Relaxed point defects in Ca2HfY2Si3O13 (P-1)

Each is one defect in a periodic cell, named by the atoms that it adds and removes. Nearby atoms may have rearranged, and its site needn't be the most stable one. Unless it was free, the lattice is the bulk crystal's, which may come from another functional.

O in place of one Ca atom (Ca11Hf6O79Si18Y12, charge +1, atomic moments summing to 0.9 μB), loosely relaxed in r2SCAN+rVV10:
126
Lattice="-4.6835 6.5733 -7.9441 -4.4098 6.9008 7.9448 9.2774 6.7374 0.0008" pbc="T T T"
O -2.838 9.581 -6.224
O -2.698 7.13 -5.947
O 1.73 11.822 -5.784
Ca -0.051 6.613 -5.25
Ca 0.248 10.028 -5.214
O 3.895 10.448 -5.183
O 4.043 13.03 -5.231
Ca -0.014 13.37 -5.245
Si -2.67 8.484 -5.075
Si 3.053 11.795 -4.842
O 1.818 8.231 -4.671
O 1.924 14.982 -4.668
O -4.204 8.47 -4.261
O -1.41 8.556 -4.12
O -3.084 11.826 -3.94
O -3.29 4.909 -3.771
O -0.569 4.957 -3.761
O -4.658 9.8 -3.814
O -0.432 11.686 -3.721
O 2.858 11.836 -3.23
Si 1.621 8.248 -3.058
Si 1.705 15.026 -3.055
Si -1.927 4.957 -2.92
Si -1.843 11.713 -2.949
O 0.609 7.034 -2.688
O 0.786 9.601 -2.701
Ca 4.469 10.041 -2.724
O 0.687 13.798 -2.696
O 0.841 16.362 -2.733
Ca -4.61 6.72 -2.62
Ca -4.455 13.341 -2.635
O 2.944 8.21 -2.113
O 2.963 14.929 -2.034
Y 0.952 4.931 -1.887
O -1.974 6.235 -1.881
Y 8.108 8.347 -1.891
Y 1.041 11.706 -1.865
O -1.933 12.975 -1.888
Y 1.1 18.419 -1.853
O -1.834 3.808 -1.762
Y -1.074 8.377 -1.84
O -1.808 10.561 -1.782
Y -1.03 15.092 -1.84
O -3.415 8.4 -1.525
O 5.685 8.497 -1.518
O -3.464 15.225 -1.479
O 4.95 5.096 -0.886
O 5.019 11.822 -0.859
O 2.72 3.655 -0.694
O 2.766 10.396 -0.663
O -4.188 11.939 -0.701
O -6.567 10.468 -0.571
O 2.557 12.932 -0.452
O 2.455 6.183 -0.437
O -6.67 12.995 -0.43
O 0.295 1.658 -0.12
Si 3.534 4.969 -0.111
O 0.35 8.352 -0.067
Si -5.655 11.735 -0.055
Si 3.592 11.704 -0.083
O 0.402 15.117 -0.081
Hf -2.205 5.083 -0.017
Hf 2.331 8.381 0.031
Hf -2.189 11.845 -0.019
Hf 2.386 15.136 0.025
O -0.247 4.976 0.138
Si -3.403 8.471 0.082
Si 5.789 8.481 0.069
O -0.185 11.771 0.089
Si -3.359 15.212 0.117
O -0.145 18.587 0.124
O 6.783 7.221 0.478
O -2.336 13.99 0.533
O -2.459 7.193 0.557
O -2.547 9.765 0.641
O 6.668 9.753 0.653
O -2.551 16.539 0.695
O -4.85 8.416 0.814
O 4.373 8.396 0.848
O -4.808 15.111 0.873
O 3.7 4.966 1.483
O 3.748 11.687 1.507
O -5.568 11.728 1.557
Y -0.983 1.649 1.738
Y 1.311 5.236 1.777
O 1.915 9.669 1.761
O 1.962 16.381 1.781
O 2.218 7.273 1.918
Y -0.846 8.535 1.896
Y -7.932 11.84 1.857
Y 1.283 11.863 1.853
O 2.242 13.953 1.944
Y -0.776 15.263 1.89
O -2.771 11.94 2.147
O -2.734 5.102 2.164
O -0.474 6.389 2.602
Ca -4.3 10.166 2.722
O -0.446 13.159 2.66
Ca 4.742 13.511 2.663
Ca 4.932 10.154 2.758
O -0.59 10.592 2.757
O -0.576 3.79 2.878
Si 2.04 8.546 2.944
Si 2.101 15.248 2.941
Si -1.436 11.941 3.082
Si -1.484 5.281 3.164
O -2.66 8.337 3.248
O 0.674 8.472 3.77
O 3.391 8.65 3.813
O 0.743 15.233 3.781
O 3.465 15.362 3.788
O 1.534 11.721 4.147
O 4.247 11.86 4.174
O -1.715 5.395 4.721
O -1.637 11.998 4.694
Si -2.86 8.397 4.861
Si 2.888 11.838 5.013
O -3.692 9.763 5.179
Ca -0.007 10.177 5.216
Ca 0.266 13.565 5.247
O -3.869 7.201 5.282
O -1.533 8.385 5.805
O 2.757 13.141 6.007
O 2.998 10.719 6.204
Hf -2.141 8.529 7.91
Hf 2.579 11.986 7.917

O in place of one Y atom (Ca12Hf6O79Si18Y11, charge +1, atomic moments summing to 1.7 μB), loosely relaxed in r2SCAN+rVV10:
126
Lattice="-4.6835 6.5733 -7.9441 -4.4098 6.9008 7.9448 9.2774 6.7374 0.0008" pbc="T T T"
Hf -2.443 8.17 -7.918
O -2.904 9.476 -6.236
O -2.6 7.073 -6.032
O 1.712 11.869 -5.784
Ca -0.166 6.652 -5.376
O 4.073 13.02 -5.305
Ca 0.222 10.004 -5.213
Ca -0.044 13.334 -5.192
O 3.816 10.44 -5.135
Si -2.646 8.392 -5.011
Si 3.045 11.852 -4.839
O 1.93 14.947 -4.707
O 1.782 7.955 -4.63
O -1.229 8.487 -4.308
O -4.013 8.384 -4.167
O -3.195 4.795 -3.81
O -3.275 11.577 -3.782
O -0.475 5.116 -3.691
O -0.572 11.632 -3.725
O 2.915 11.986 -3.223
Si 1.678 8.372 -3.089
Si 1.696 14.963 -3.102
O 1.093 9.822 -2.951
Si -1.877 4.994 -2.904
Si -1.934 11.592 -2.902
Ca -4.852 10.066 -2.787
O 0.64 13.768 -2.771
O 0.854 16.318 -2.767
Ca -4.432 6.729 -2.676
Ca 4.458 10.086 -2.747
O 0.525 7.273 -2.338
O 2.962 8.179 -2.116
O 2.989 14.909 -2.112
O -2.157 6.247 -1.889
Y 8.11 8.346 -1.882
Y 1.048 11.729 -1.914
O -1.979 12.918 -1.916
Y -1.035 15.082 -1.899
Y 1.058 18.399 -1.878
Y 0.942 4.828 -1.81
O -1.676 3.854 -1.739
O -1.923 10.46 -1.689
O -0.343 7.962 -1.461
O 5.694 8.559 -1.499
O -3.64 8.717 -1.48
O -3.413 15.271 -1.542
O 4.961 5.063 -0.847
O 5.012 11.846 -0.793
O -4.235 11.862 -0.817
O 2.681 3.674 -0.692
O 2.841 10.324 -0.691
O -6.481 10.383 -0.694
O 2.545 6.226 -0.48
O -6.707 12.923 -0.457
O 2.5 12.878 -0.413
O 0.309 8.284 -0.335
O 0.281 1.687 -0.156
Si 3.53 4.955 -0.086
Si -5.675 11.688 -0.087
Si 3.575 11.671 -0.065
O 0.401 15.055 -0.13
Hf 7.01 5.126 -0.014
Hf -2.199 5.193 -0.036
Hf 2.592 8.311 0.022
O -0.223 11.694 0.048
Hf -2.208 11.844 0.012
Hf 2.377 15.074 0.017
O -0.21 5.172 0.11
Si -3.363 8.544 0.098
Si 5.893 8.523 0.087
Si -3.332 15.245 0.06
O -0.128 18.535 0.105
O 6.898 7.279 0.437
O -2.409 7.29 0.519
O -2.325 14.005 0.466
O 6.661 9.836 0.685
O -2.527 16.543 0.703
O -4.841 8.365 0.805
O 4.437 8.351 0.847
O -2.616 9.838 0.774
O -4.793 15.125 0.754
O 3.635 4.937 1.509
O -5.561 11.645 1.515
O 3.638 11.584 1.535
O 1.68 9.53 1.566
O 1.888 16.355 1.711
Y 1.235 11.855 1.835
Y -0.816 1.82 1.871
Y 1.209 5.101 1.87
O 2.198 7.213 1.905
Y -0.935 8.568 1.927
Y -0.778 15.275 1.86
Y 1.327 18.599 1.853
O 2.241 13.946 1.959
O -2.843 5.281 2.126
O -2.799 12.016 2.135
O -0.505 6.471 2.65
O -0.437 13.168 2.619
O -0.681 3.906 2.74
Ca 4.684 13.525 2.653
Ca -4.263 10.202 2.763
Ca 5.03 10.19 2.759
O -0.671 10.626 2.821
Si 1.982 8.535 2.868
Si 2.082 15.272 2.923
Si -1.515 5.269 3.063
Si -1.485 12.017 3.093
O -2.671 8.341 3.261
O 0.653 8.516 3.746
O 3.347 8.732 3.699
O 0.728 15.242 3.776
O 3.444 15.43 3.767
O 1.528 11.682 4.132
O 4.244 11.86 4.171
O -1.723 5.308 4.676
O -1.712 12.117 4.702
Si -2.863 8.38 4.873
Si 2.88 11.82 5.002
O -3.682 9.758 5.16
Ca -0.049 10.207 5.213
Ca 0.198 6.85 5.274
O -3.88 7.189 5.277
Ca 0.303 13.568 5.259
O -1.535 8.376 5.812
O 2.719 13.141 5.976
O 3.045 10.727 6.209

O in place of one Y atom (Ca12Hf6O79Si18Y11, charge +3), loosely relaxed in r2SCAN+rVV10:
126
Lattice="-4.6835 6.5733 -7.9441 -4.4098 6.9008 7.9448 9.2774 6.7374 0.0008" pbc="T T T"
O -2.839 9.457 -6.167
O 1.75 11.84 -5.853
O -2.403 7.067 -5.829
O 4.085 13.011 -5.394
Ca 0.348 10.041 -5.284
O 3.848 10.437 -5.149
Si -2.785 8.384 -4.965
Si 3.067 11.845 -4.89
O 1.857 14.908 -4.704
O 1.664 7.915 -4.592
O -4.121 8.318 -4.138
O -1.415 8.824 -4.01
O -0.509 11.741 -3.9
O -3.179 4.815 -3.835
O -3.25 11.5 -3.79
O -0.469 5.235 -3.661
O 2.9 12.016 -3.283
O 1.14 9.857 -3.056
Si -1.838 11.618 -3.064
Si 1.646 14.948 -3.095
Si 1.648 8.333 -3.02
Si -1.887 5.059 -2.899
Ca 4.501 10.084 -2.785
O 0.818 16.318 -2.771
Ca -4.919 10.027 -2.749
Ca -4.529 13.379 -2.674
O 0.611 13.764 -2.701
Ca -4.515 6.682 -2.58
O -1.609 8.884 -2.546
O 3.125 8.25 -2.28
O -1.504 10.222 -2.069
O 2.935 14.91 -2.11
O -2.199 6.284 -1.874
O 0.855 7.479 -1.864
Y 1.04 11.713 -1.908
O -1.904 12.705 -1.862
Y -1.026 15.074 -1.885
Y 1.068 18.41 -1.875
Y -1.16 1.642 -1.849
O -1.707 3.892 -1.751
Y 0.972 5.032 -1.831
O 5.769 8.571 -1.574
O -3.789 8.574 -1.467
O -3.388 15.173 -1.535
O 5.009 4.916 -0.892
O 2.779 10.337 -0.765
O -4.185 11.798 -0.838
O 4.995 11.797 -0.778
O 2.636 3.641 -0.661
O -6.48 10.399 -0.704
O 2.683 6.175 -0.568
O -6.635 12.949 -0.411
O 2.511 12.875 -0.424
Hf 2.495 8.209 -0.253
Si 3.581 4.871 -0.121
Hf -2.227 5.19 -0.05
Si 3.545 11.622 -0.078
Si -5.63 11.671 -0.091
O 0.381 15.065 -0.082
O 0.315 1.63 -0.047
Si 5.83 8.524 0.022
Hf -6.812 15.094 0.025
Hf 2.376 15.076 0.018
O -0.222 5.142 0.12
Si -3.422 8.523 0.079
O -0.246 11.72 0.057
Hf -2.196 11.866 0.113
Si -3.33 15.223 0.069
O -0.104 18.522 0.097
O 6.808 7.261 0.433
O -2.404 13.939 0.543
O -2.489 7.265 0.556
O 0.773 8.962 0.605
O -2.577 9.829 0.624
O 4.347 8.356 0.688
O 6.625 9.812 0.659
O -2.472 16.498 0.675
O -4.779 15.187 0.804
O -4.866 8.437 0.862
O 3.675 4.89 1.468
O 3.587 11.535 1.528
O -5.505 11.626 1.507
O 1.788 9.555 1.555
O 1.943 16.369 1.719
Y -0.964 1.805 1.847
Y 1.211 5.076 1.845
Y -7.892 11.852 1.848
Y 1.228 11.911 1.802
O 2.218 7.137 1.867
O 2.257 13.95 1.94
Y -0.804 15.254 1.909
Y -1.049 8.507 1.961
O -2.849 5.242 2.128
O -2.777 11.922 2.19
Ca -4.471 13.488 2.489
O -0.513 6.422 2.648
Ca 4.676 6.792 2.555
O -0.461 13.145 2.628
Ca 4.684 13.521 2.607
O -0.686 3.856 2.747
Ca 4.995 10.188 2.749
Ca -4.328 10.195 2.839
O -0.612 10.58 2.795
Si 2.003 8.395 2.858
Si 2.099 15.267 2.919
Si -1.522 5.218 3.061
Si -1.44 11.946 3.125
O -2.758 8.376 3.311
O 0.66 8.448 3.701
O 3.349 8.702 3.665
O 0.728 15.225 3.732
O 3.44 15.394 3.8
O 1.572 11.691 4.093
O 4.289 11.897 4.171
O -1.719 5.285 4.676
O -1.625 12.039 4.727
Si -2.888 8.44 4.93
Si 2.909 11.833 4.981
O -3.708 9.815 5.236
Ca 0.035 10.175 5.184
Ca 0.341 13.55 5.243
O -3.86 7.226 5.38
O -1.521 8.401 5.816
O 2.741 13.13 5.986
O 3.057 10.71 6.169
Hf 2.618 12.013 7.892

O in place of one Y atom (Ca12Hf6O79Si18Y11, charge -1), loosely relaxed in r2SCAN+rVV10:
126
Lattice="-4.6835 6.5733 -7.9441 -4.4098 6.9008 7.9448 9.2774 6.7374 0.0008" pbc="T T T"
O -2.914 9.465 -6.243
O -2.604 7.064 -6.041
O 1.709 11.882 -5.795
Ca -0.148 6.641 -5.375
O 4.068 13.016 -5.322
Ca 0.239 10.014 -5.199
Ca -0.055 13.356 -5.212
O 3.795 10.437 -5.144
Si -2.636 8.381 -5.023
Si 3.039 11.856 -4.844
O 1.902 14.948 -4.721
O 1.787 7.926 -4.612
O -1.204 8.486 -4.355
O -3.986 8.358 -4.16
O -3.204 4.723 -3.833
O -3.244 11.613 -3.813
O -0.544 11.676 -3.756
O -0.501 5.097 -3.716
O 2.895 11.991 -3.232
Si 1.647 8.342 -3.061
Si 1.674 14.979 -3.112
O 1.132 9.831 -3.001
Si -1.898 4.96 -2.914
Si -1.902 11.663 -2.915
O 0.634 13.776 -2.762
O 0.828 16.337 -2.794
Ca -4.702 10.039 -2.713
Ca 4.42 10.074 -2.747
Ca -4.441 6.718 -2.628
O 0.576 7.239 -2.297
O 2.967 8.187 -2.108
O 2.954 14.942 -2.133
O -2.011 13.031 -1.987
O -2.205 6.187 -1.901
Y 8.11 8.344 -1.879
Y 1.019 11.706 -1.904
Y -1.035 15.093 -1.879
Y 1.07 18.394 -1.89
O -1.644 3.823 -1.751
Y 0.905 4.863 -1.824
O -1.895 10.6 -1.708
O 5.695 8.563 -1.505
O -3.429 15.319 -1.547
O -0.325 7.951 -1.376
O -3.808 8.507 -1.417
O 4.954 5.07 -0.854
O 5.008 11.768 -0.798
O -4.242 11.899 -0.821
O 2.679 3.665 -0.704
O -6.474 10.394 -0.686
O 2.788 10.356 -0.691
O 2.528 6.211 -0.464
O -6.728 12.923 -0.461
O 2.553 12.914 -0.444
O 0.426 8.396 -0.193
O 0.275 1.66 -0.15
Si 3.522 4.947 -0.093
Hf -2.2 5.189 -0.06
Si -5.675 11.708 -0.092
Si 3.57 11.67 -0.072
Hf -2.156 11.815 -0.072
O 0.436 15.097 -0.122
Hf 7.007 5.136 -0.011
Hf 2.511 8.322 0.013
Hf -6.854 15.066 0.017
Hf 2.425 15.085 0.007
O -0.216 5.126 0.123
Si -3.424 8.5 0.098
Si 5.877 8.531 0.085
O -0.175 11.808 0.079
Si -3.335 15.253 0.051
O -0.13 18.538 0.098
O 6.878 7.277 0.434
O -2.297 14.032 0.436
O -2.482 7.234 0.57
O -2.605 9.804 0.714
O 6.681 9.829 0.673
O -4.794 15.091 0.737
O -2.547 16.556 0.71
O 4.426 8.383 0.842
O -4.854 8.434 0.956
O 3.64 4.916 1.5
O 3.641 11.613 1.529
O -5.565 11.66 1.508
O 1.756 9.564 1.621
O 1.896 16.361 1.723
Y 1.24 11.856 1.838
Y -0.822 1.823 1.878
Y 1.215 5.113 1.869
O 2.231 7.211 1.942
Y -0.925 8.547 1.856
Y -0.784 15.26 1.864
Y 1.329 18.588 1.852
O 2.226 13.944 1.963
O -2.792 12.001 2.104
O -2.839 5.229 2.177
O -0.515 6.454 2.641
Ca 4.72 13.527 2.646
Ca -4.264 10.186 2.721
Ca 4.996 10.189 2.747
O -0.438 13.167 2.652
O -0.65 3.883 2.764
O -0.662 10.618 2.782
Si 1.995 8.537 2.891
Si 2.083 15.272 2.925
Si -1.496 5.236 3.089
Si -1.49 11.999 3.072
O -2.651 8.348 3.259
O 0.643 8.513 3.735
O 3.345 8.747 3.739
O 0.724 15.245 3.773
O 3.437 15.416 3.784
O 1.513 11.68 4.15
O 4.225 11.872 4.167
O -1.685 5.29 4.703
O -1.719 12.081 4.686
Si -2.858 8.383 4.865
Si 2.87 11.828 5.008
O -3.676 9.755 5.168
Ca -0.076 10.203 5.189
Ca 0.281 13.573 5.248
Ca 0.226 6.856 5.264
O -3.87 7.185 5.268
O -1.534 8.365 5.812
O 2.705 13.149 5.978
O 3.046 10.742 6.216

O in place of one Y atom (Ca12Hf6O79Si18Y11, charge -3), loosely relaxed in r2SCAN+rVV10:
126
Lattice="-4.6835 6.5733 -7.9441 -4.4098 6.9008 7.9448 9.2774 6.7374 0.0008" pbc="T T T"
O -2.97 9.484 -6.287
O -2.633 7.084 -6.051
O 1.715 11.875 -5.821
O 4.048 13.038 -5.327
Ca -0.066 13.345 -5.251
Ca 0.278 10.01 -5.189
O 3.833 10.467 -5.196
Ca -0.101 6.672 -5.15
Si -2.671 8.416 -5.059
Si 3.04 11.854 -4.866
O 1.881 8.149 -4.736
O 1.864 14.935 -4.726
O -1.255 8.567 -4.386
O -4.013 8.369 -4.182
O -3.31 4.782 -3.808
O -0.625 4.923 -3.775
O -3.242 11.561 -3.831
O -0.537 11.694 -3.773
O 2.861 11.956 -3.259
Si 1.587 8.246 -3.11
Si 1.653 14.975 -3.112
O 1.054 9.752 -2.975
Si -1.971 4.912 -2.911
Si -1.9 11.66 -2.939
O 0.671 6.978 -2.805
O 0.826 16.343 -2.787
Ca -4.446 6.721 -2.659
Ca -4.728 10.033 -2.732
Ca 4.353 10.048 -2.728
O 0.651 13.765 -2.7
O 2.963 14.971 -2.165
O 2.9 8.189 -2.088
O -2.054 13.032 -2.026
Y 0.91 5.027 -1.901
O -2.145 6.171 -1.896
Y 8.103 8.344 -1.875
Y 0.984 11.623 -1.901
Y 1.063 18.401 -1.9
O -1.815 3.763 -1.756
Y -1.037 15.064 -1.827
O -1.829 10.62 -1.711
O 5.657 8.515 -1.524
O -3.459 15.295 -1.539
O -3.805 8.509 -1.437
O 4.959 5.097 -0.857
O 4.994 11.785 -0.867
O -4.236 11.899 -0.849
O 2.751 3.612 -0.718
O -6.464 10.415 -0.686
O 2.751 10.426 -0.685
O -6.726 12.938 -0.487
O 2.562 12.976 -0.481
O 2.493 6.145 -0.448
O 0.267 1.598 -0.157
O 0.368 9.121 -0.155
Si 3.528 4.921 -0.095
Hf -2.219 5.156 -0.072
Si -5.663 11.739 -0.101
Si 3.569 11.73 -0.112
Hf -2.147 11.824 -0.085
O 0.455 15.164 -0.118
Hf 6.995 5.125 -0.026
Hf 2.326 8.356 0.026
Hf -6.848 15.08 0
Hf 2.425 15.104 -0.007
O -0.257 4.989 0.108
O 0.405 7.633 0.097
Si -3.438 8.5 0.083
Si 5.81 8.498 0.069
O -0.175 11.912 0.072
Si -3.346 15.23 0.059
O -0.13 18.543 0.085
O 6.857 7.273 0.425
O -2.258 14.035 0.395
O -2.544 7.21 0.575
O -2.638 9.815 0.689
O 6.607 9.807 0.669
O -2.563 16.56 0.67
O 4.371 8.349 0.817
O -4.786 15.027 0.768
O -4.871 8.445 0.938
O 3.65 4.883 1.498
O -5.547 11.715 1.493
O 3.701 11.723 1.483
O 1.952 16.395 1.744
Y -0.854 1.826 1.849
Y 1.204 5.147 1.825
Y -0.904 8.524 1.781
O 2.037 9.639 1.775
Y 1.265 11.842 1.814
Y -7.943 11.874 1.848
O 2.194 13.961 1.938
Y -0.775 15.27 1.864
O 2.275 7.185 2.029
O -2.774 12.006 2.128
O -2.853 5.202 2.188
Ca 4.753 13.541 2.644
O -0.529 6.432 2.668
Ca -4.286 10.187 2.687
Ca 4.909 10.164 2.697
O -0.593 10.61 2.666
O -0.42 13.168 2.677
O -0.67 3.864 2.762
Si 2.087 15.273 2.921
Si 2.066 8.521 2.954
Si -1.437 11.955 3.047
Si -1.51 5.21 3.092
O -2.658 8.409 3.245
O 0.665 8.519 3.721
O 0.728 15.263 3.77
O 3.441 15.377 3.782
O 3.392 8.67 3.852
O 1.508 11.699 4.143
O 4.212 11.862 4.144
O -1.69 5.262 4.709
O -1.617 11.942 4.666
Si -2.872 8.421 4.852
Si 2.865 11.827 4.998
Ca 0.221 6.85 5.225
O -3.866 7.189 5.222
O -3.699 9.77 5.215
Ca -0.062 10.182 5.188
Ca 0.227 13.577 5.246
O -1.538 8.354 5.78
O 2.732 13.142 5.978
O 3.03 10.731 6.198

O in place of one Y atom (Ca12Hf6O79Si18Y11, charge -5), loosely relaxed in r2SCAN+rVV10:
126
Lattice="-4.6835 6.5733 -7.9441 -4.4098 6.9008 7.9448 9.2774 6.7374 0.0008" pbc="T T T"
O -2.962 9.495 -6.264
O -2.588 7.1 -6.036
O 1.743 11.893 -5.823
O 4.088 13.045 -5.386
Ca -0.038 13.363 -5.255
Ca 0.316 10.034 -5.166
O 3.851 10.479 -5.223
Ca -0.071 6.697 -5.145
Si -2.654 8.426 -5.036
Si 3.082 11.88 -4.885
O 1.915 8.175 -4.721
O 1.928 14.936 -4.706
O -1.233 8.596 -4.372
O -3.99 8.35 -4.151
O -3.281 4.712 -3.854
O -3.195 11.609 -3.867
O -0.615 4.976 -3.776
O -0.487 11.708 -3.772
O 2.915 11.987 -3.28
Si 1.615 8.247 -3.089
Si 1.698 14.987 -3.099
Si -1.86 11.691 -2.96
Si -1.974 4.895 -2.928
O 1.068 9.746 -2.922
O 0.686 6.987 -2.795
Ca 4.355 9.99 -2.779
O 0.873 16.359 -2.79
Ca -4.663 10.077 -2.745
O 0.689 13.783 -2.698
Ca -4.433 6.752 -2.497
O 2.957 8.178 -2.116
O 3.002 14.981 -2.142
O -2.009 13.058 -2.042
Y -1.137 1.638 -1.872
Y 0.862 5.04 -1.858
O -2.25 6.171 -1.948
Y 1.082 11.648 -1.87
Y 1.112 18.428 -1.911
O -1.702 3.795 -1.761
Y -0.99 15.074 -1.831
O -1.851 10.635 -1.746
O 5.729 8.459 -1.527
O -3.434 15.32 -1.53
O -3.753 8.633 -1.412
O 5.022 11.089 -0.961
O 4.969 5.119 -0.863
O -4.213 11.943 -0.849
O 2.757 3.628 -0.698
O -6.436 10.441 -0.695
O 2.644 10.486 -0.601
O 2.506 12.931 -0.461
O -6.696 12.957 -0.467
O 2.469 6.153 -0.427
O 0.313 1.626 -0.147
Si 3.535 4.949 -0.098
Hf -2.437 5.262 -0.089
Si -5.632 11.749 -0.094
Hf -2.135 11.806 -0.091
Si 3.781 11.825 -0.092
O 0.533 15.15 -0.126
O 0.522 8.349 0.005
Hf 2.387 8.449 0.007
O 4.944 13.12 0.026
Hf -6.819 15.098 0.011
Hf 2.525 15.08 0.004
O -0.333 5.129 0.104
Si -3.383 8.523 0.112
Si 5.873 8.522 0.07
O -0.173 11.858 0.053
Si -3.307 15.257 0.064
O -0.096 18.533 0.066
O 6.914 7.269 0.42
O -2.206 14.075 0.39
O -2.27 7.394 0.574
O 6.719 9.786 0.695
O -2.554 9.895 0.691
O -2.525 16.59 0.666
O -4.743 15.06 0.787
O 4.464 8.368 0.87
O -4.796 8.698 1.01
O 3.686 4.897 1.493
O 3.665 11.586 1.53
O -5.51 11.736 1.5
Y 1.36 11.837 1.73
O 1.954 16.395 1.727
Y -0.822 1.864 1.842
Y 1.185 5.188 1.759
Y -0.799 8.571 1.752
O 1.974 9.649 1.804
Y -7.902 11.877 1.837
O 2.324 13.974 1.936
Y -0.725 15.285 1.852
O 2.281 7.203 2.022
O -2.731 12.063 2.145
O -2.817 5.244 2.184
Ca 4.744 13.522 2.448
O -0.356 13.193 2.625
O -0.475 6.471 2.674
Ca -4.197 10.223 2.717
Ca 4.979 10.168 2.696
O -0.554 10.642 2.686
O -0.636 3.895 2.778
Si 2.149 15.292 2.911
Si 2.086 8.529 2.96
Si -1.378 12.001 3.044
Si -1.47 5.256 3.077
O -2.607 8.406 3.258
O 0.778 15.24 3.739
O 0.715 8.531 3.776
O 3.434 8.678 3.834
O 3.48 15.426 3.796
O 1.568 11.729 4.117
O 4.284 11.899 4.144
O -1.651 5.306 4.699
O -1.569 12.002 4.665
Si -2.833 8.432 4.853
Si 2.923 11.842 4.975
Ca 0.253 6.869 5.221
O -3.641 9.8 5.202
Ca -0.032 10.214 5.168
Ca 0.289 13.577 5.231
O -3.824 7.221 5.285
O -1.499 8.377 5.798
O 2.785 13.141 5.975
O 3.058 10.733 6.172
Hf 2.626 12.054 7.898

O in place of one Y atom (Ca12Hf6O79Si18Y11, charge +2, atomic moments summing to 0.9 μB), loosely relaxed in r2SCAN+rVV10:
126
Lattice="-4.6835 6.5733 -7.9441 -4.4098 6.9008 7.9448 9.2774 6.7374 0.0008" pbc="T T T"
Hf -2.413 8.197 -7.918
O -2.829 9.467 -6.163
O -2.406 7.074 -5.828
O 1.753 11.84 -5.845
O 4.089 13.016 -5.385
Ca 0.356 10.04 -5.277
O 3.843 10.44 -5.143
Si -2.779 8.394 -4.963
Si 3.072 11.855 -4.877
O 1.858 14.91 -4.702
O 1.659 7.906 -4.592
O -4.11 8.34 -4.128
O -1.411 8.816 -4.003
O -0.516 11.736 -3.9
O -3.173 4.801 -3.846
O -3.255 11.504 -3.788
O -0.471 5.24 -3.667
O 2.903 12.025 -3.271
O 1.136 9.853 -3.063
Si -1.843 11.616 -3.061
Si 1.646 14.944 -3.093
Si 1.642 8.333 -3.019
Si -1.889 5.053 -2.9
Ca -4.926 10.032 -2.755
Ca 4.497 10.086 -2.791
O 0.819 16.313 -2.767
O 0.608 13.76 -2.707
Ca -4.505 6.671 -2.604
O -1.619 8.884 -2.535
O 3.127 8.254 -2.286
O -1.524 10.229 -2.058
O 2.938 14.912 -2.109
O -2.21 6.276 -1.879
O 0.859 7.473 -1.859
Y 1.053 11.703 -1.925
O -1.91 12.709 -1.864
Y -1.021 15.074 -1.882
Y 1.055 18.414 -1.877
Y -1.156 1.647 -1.844
O -1.689 3.89 -1.756
Y 0.959 5.035 -1.822
O 5.764 8.56 -1.575
O -3.786 8.574 -1.462
O -3.394 15.167 -1.534
O 5.011 4.909 -0.892
O 2.777 10.337 -0.764
O -4.189 11.797 -0.842
O 4.992 11.801 -0.773
O 2.637 3.642 -0.66
O -6.478 10.398 -0.704
O 2.695 6.176 -0.569
O 2.507 12.875 -0.418
O -6.636 12.953 -0.413
Hf 2.495 8.208 -0.267
Si 3.585 4.87 -0.119
Hf -2.209 5.185 -0.068
Si 3.543 11.623 -0.077
Si -5.634 11.674 -0.093
O 0.375 15.057 -0.079
O 0.314 1.632 -0.042
Si 5.83 8.52 0.019
Hf 2.362 15.077 0.019
O -0.211 5.169 0.128
Si -3.413 8.52 0.088
O -0.247 11.722 0.052
Hf -2.192 11.867 0.111
Si -3.332 15.22 0.069
O -0.099 18.507 0.086
O 6.807 7.257 0.433
O -2.404 13.938 0.542
O -2.474 7.267 0.554
O 0.772 8.955 0.602
O -2.576 9.832 0.625
O 4.347 8.354 0.688
O 6.629 9.805 0.656
O -2.471 16.494 0.674
O -4.779 15.186 0.807
O -4.864 8.431 0.856
O 3.683 4.891 1.469
O 3.582 11.533 1.529
O -5.503 11.629 1.504
O 1.789 9.554 1.551
O 1.94 16.37 1.718
Y 1.202 5.08 1.844
Y -7.907 11.859 1.845
Y 1.226 11.914 1.797
Y -0.957 1.794 1.852
O 2.218 7.135 1.871
O 2.259 13.952 1.941
Y -0.803 15.26 1.916
Y -1.044 8.502 1.967
O -2.852 5.244 2.129
O -2.776 11.923 2.189
Ca -4.474 13.488 2.491
Ca 4.681 6.789 2.558
O -0.462 13.147 2.626
Ca 4.689 13.52 2.619
O -0.689 3.858 2.743
O -0.516 6.43 2.677
Ca 5 10.189 2.747
Ca -4.328 10.202 2.847
O -0.613 10.582 2.793
Si 2.008 8.399 2.856
Si 2.099 15.271 2.918
Si -1.526 5.219 3.062
Si -1.44 11.948 3.126
O -2.758 8.381 3.305
O 0.669 8.46 3.702
O 3.355 8.702 3.661
O 0.731 15.221 3.733
O 3.441 15.397 3.798
O 1.566 11.697 4.089
O 4.28 11.887 4.164
O -1.727 5.276 4.68
O -1.628 12.037 4.727
Si -2.891 8.439 4.926
Si 2.905 11.827 4.978
O -3.705 9.815 5.234
Ca 0.036 10.179 5.187
Ca 0.343 13.552 5.247
Ca 0.146 6.806 5.254
O -3.862 7.226 5.368
O -1.521 8.403 5.811
O 2.746 13.125 5.985
O 3.046 10.7 6.159
Hf 2.634 12.009 7.893
